Relaxed structures from a DFT study of a Si dangling bond (backed by three Si, a model of the Pb1 centre) near the interface of SiO2 on Si(001)

They can include metastable forms and reference structures, such as a clean host or a free molecule. Learned potentials proposed many of the starting structures, and made any amorphous part.

A reaction's end (H6O86Si166), relaxed in HSE06:
258
Lattice="12.1738 0 0 0 12.1738 0 -0.3008 0.1299 29.8115" pbc="T T T"
O 0.961 8.339 0.036
O 5.981 6.102 0.13
Si 9.24 11.218 0.166
O 3.851 1.349 0.291
Si 2.454 8.966 0.411
Si 6.956 10.464 0.386
O 10.369 10.111 0.53
Si 2.268 0.917 0.584
Si 5.208 2.17 0.57
Si 4.481 5.625 0.642
Si 7.462 6.665 0.707
Si 11.716 7.698 0.655
Si 11.88 3.908 0.762
Si 9.524 3.29 0.941
O 9.779 0.318 1.012
H 6.141 1.111 1.252
Si 2.329 10.976 1.708
Si 3.516 7.381 1.846
Si 7.198 8.667 1.925
Si 10.884 9.443 1.946
Si 1.106 2.437 1.967
Si 12.094 5.878 1.997
Si 4.8 3.828 2.105
Si 8.419 5.002 2.062
Si 6.282 11.843 2.099
Si 9.638 1.378 2.236
Si 5.351 8.015 3.245
Si 0.512 10.408 3.182
Si 4.176 11.532 3.179
Si 2.912 3.136 3.329
Si 1.767 6.638 3.267
Si 6.663 4.287 3.428
Si 10.255 5.557 3.416
Si 9.028 9.073 3.354
Si 7.838 0.663 3.525
Si 11.574 1.763 3.454
Si 3.567 1.217 4.57
Si 1.127 8.542 4.558
Si 10.878 3.667 4.697
Si 2.368 4.918 4.734
Si 5.995 6.181 4.653
Si 4.757 9.778 4.664
Si 8.471 10.923 4.725
Si -0.043 12.1 4.737
Si 7.201 2.482 4.815
Si 9.662 7.341 4.788
Si 1.791 0.604 6.02
Si 5.334 1.833 6.043
Si 4.207 5.526 6.049
Si 11.532 7.963 6.04
Si 2.927 9.143 5.994
Si 6.601 10.356 6.039
Si 9.07 3.071 6.091
Si 0.523 4.296 6.051
Si 7.806 6.728 6.072
Si 10.283 11.542 6.082
Si 9.673 1.224 7.407
Si 1.15 2.448 7.37
Si 4.776 3.676 7.394
Si 8.434 4.899 7.425
Si -0.066 6.124 7.401
Si 3.569 7.343 7.394
Si 7.207 8.545 7.428
Si 10.895 9.742 7.444
Si 2.361 10.961 7.389
Si 5.989 12.188 7.392
Si 7.826 0.633 8.741
Si 11.5 1.853 8.745
Si 2.957 3.073 8.747
Si 6.604 4.266 8.764
Si 10.276 5.517 8.755
Si 1.756 6.714 8.758
Si 5.39 7.928 8.78
Si 9.047 9.135 8.782
Si 0.541 10.389 8.773
Si 4.174 11.568 8.755
Si -0.072 0.051 10.121
Si 3.563 1.241 10.095
Si 7.235 2.453 10.117
Si 10.902 3.687 10.108
Si 2.375 4.89 10.119
Si 5.989 6.083 10.139
Si 9.641 7.297 10.142
Si 1.13 8.54 10.099
Si 4.786 9.759 10.121
Si 8.438 10.991 10.103
Si 5.393 1.841 11.446
Si 2.952 9.13 11.446
Si 1.746 0.659 11.483
Si 9.065 3.098 11.464
Si 0.569 4.27 11.475
Si 4.172 5.486 11.523
Si 7.818 6.67 11.509
Si 11.482 7.922 11.459
Si 6.612 10.392 11.46
Si 10.26 11.624 11.455
Si 9.681 1.294 12.819
Si 4.807 3.631 12.85
Si -0.032 6.097 12.807
Si 7.189 8.543 12.78
Si 10.834 9.764 12.763
Si 2.332 10.957 12.763
Si 5.998 12.22 12.824
Si 1.188 2.479 12.893
Si 8.447 4.856 12.917
Si 3.534 7.34 12.852
Si 8.99 9.197 14.107
Si 0.501 10.32 14.084
Si 4.141 11.552 14.12
Si 7.829 0.748 14.156
Si 11.497 1.898 14.208
Si 10.357 5.505 14.18
Si 1.738 6.69 14.244
Si 5.377 7.974 14.157
Si 3.051 3.008 14.286
Si 6.579 4.218 14.277
Si 9.72 7.4 15.418
Si 8.372 11.064 15.425
Si -0.098 12.147 15.413
Si 5.98 6.161 15.481
Si 1.055 8.54 15.549
Si 4.775 9.783 15.531
Si 3.592 1.094 15.619
Si 10.926 3.709 15.631
Si 2.505 4.889 15.599
Si 7.147 2.387 15.746
Si 7.946 6.593 16.64
Si 10.283 11.427 16.712
Si 1.779 0.095 16.799
Si 2.838 9.35 16.803
Si 6.44 10.927 16.758
Si 8.889 3.555 16.877
Si 0.686 4.314 16.926
Si 11.252 8.452 16.869
Si 5.534 1.04 16.994
Si 4.311 5.568 17.005
O 8.297 5.066 17.11
O 10.738 9.946 17.235
O 2.329 10.815 17.306
O 0.404 5.763 17.608
H 4.799 4.343 17.704
H 10.04 0.132 17.886
O 7.853 7.629 17.896
O 3.087 8.416 18.138
O 6.882 10.156 18.149
O 1.273 0.753 18.197
O 1.054 3.331 18.176
O 9.225 3.105 18.415
O 11.34 7.829 18.374
Si 4.157 7.297 18.64
Si 11.707 6.338 18.836
Si 7.035 8.68 18.799
O 5.55 8.068 18.949
Si 1.588 2.081 19.043
O 10.373 5.457 18.987
Si 4.607 1.331 19.208
O 3.198 2.178 19.241
Si 9.667 4.141 19.589
O 4.32 12.015 19.816
O 3.727 6.718 20.118
O 5.634 2.112 20.189
O 0.406 6.338 20.173
O 7.84 8.838 20.186
O 0.779 1.969 20.441
O 8.4 4.633 20.431
O 10.753 3.394 20.482
H 2.131 11.001 20.612
O 6.079 5.736 20.791
O 8.005 1.482 21.117
H 2.433 7.932 21.064
O 8.7 11.163 21.139
Si 3.462 11.389 21.069
O 10.587 0.867 21.164
Si 11.534 2.19 21.184
Si 4.708 6.357 21.379
Si 6.547 2.034 21.521
Si 7.271 4.929 21.519
Si 8.12 9.705 21.522
Si 0.546 6.971 21.647
Si 9.108 0.444 21.683
O 1.738 8.051 21.715
O 4.216 10.106 21.697
O 11.348 7.708 22.041
O 6.712 3.53 22.108
O 3.349 0.354 22.217
O 5.045 7.697 22.2
O 4.007 5.235 22.298
O 6.724 9.797 22.314
O 9.206 9.047 22.495
O 0.777 5.713 22.635
Si 5.236 9.251 22.595
O 5.853 1.095 22.651
O 11.778 2.661 22.71
O 7.785 5.839 22.754
Si 4.328 1.147 23.219
O 3.882 2.691 23.173
O 9.973 4.58 23.193
Si 10.404 8.266 23.208
O 9.031 0.523 23.299
Si 3.871 4.242 23.567
Si 11.002 3.519 23.841
Si 8.969 5.669 23.842
O 9.758 7.052 24.065
Si 1.073 5.327 24.164
O 11.278 9.174 24.229
O 4.992 9.417 24.193
O 2.454 4.527 24.269
O 11.294 0.263 24.503
Si 9.84 0.949 24.624
O 4.236 0.47 24.693
O 10.094 2.538 24.742
O -0.087 4.334 24.717
O 5.036 4.522 24.66
O 1.141 6.676 25.03
O 1.69 12.018 24.987
O 4.814 7.052 25.157
O 8.412 5.164 25.259
Si 5.434 8.511 25.465
O 7.056 8.503 25.627
Si 0.218 12.168 25.64
Si 3.084 0.118 25.775
Si 11.174 9.387 25.84
O 9.068 0.484 25.941
Si 4.949 5.609 25.855
O 9.585 9.43 26.104
O -0.246 10.755 26.313
Si 1.123 7.388 26.474
O 2.258 8.536 26.502
O 0.321 1.316 26.614
O 11.867 8.142 26.629
Si 8.069 9.285 26.63
O 2.917 1.41 26.748
Si 7.775 5.097 26.731
O 6.282 5.706 26.746
O 3.302 11.019 26.738
O 3.684 5.229 26.766
O 7.455 10.774 26.793
O 4.805 8.987 26.88
O 7.543 3.558 27.145
Si 8.264 12.109 27.214
Si 3.316 9.494 27.261
Si 1.57 1.937 27.482
O 1.76 3.557 27.649
O 1.4 6.218 27.582
O 7.249 1.064 27.761
Si 2.486 5.019 27.814
O 8.722 5.902 27.769
O 8.173 8.489 28.029
Si 7.271 2.554 28.365
O 9.264 11.723 28.413
Si 8.731 7.175 28.805
O 2.988 9.391 28.844
O 1.319 1.224 28.915
O 5.807 2.717 29.098
H -0.194 4.258 29.162
O 3.177 5.183 29.277
O 10.259 7.433 29.344
O 8.453 2.839 29.414
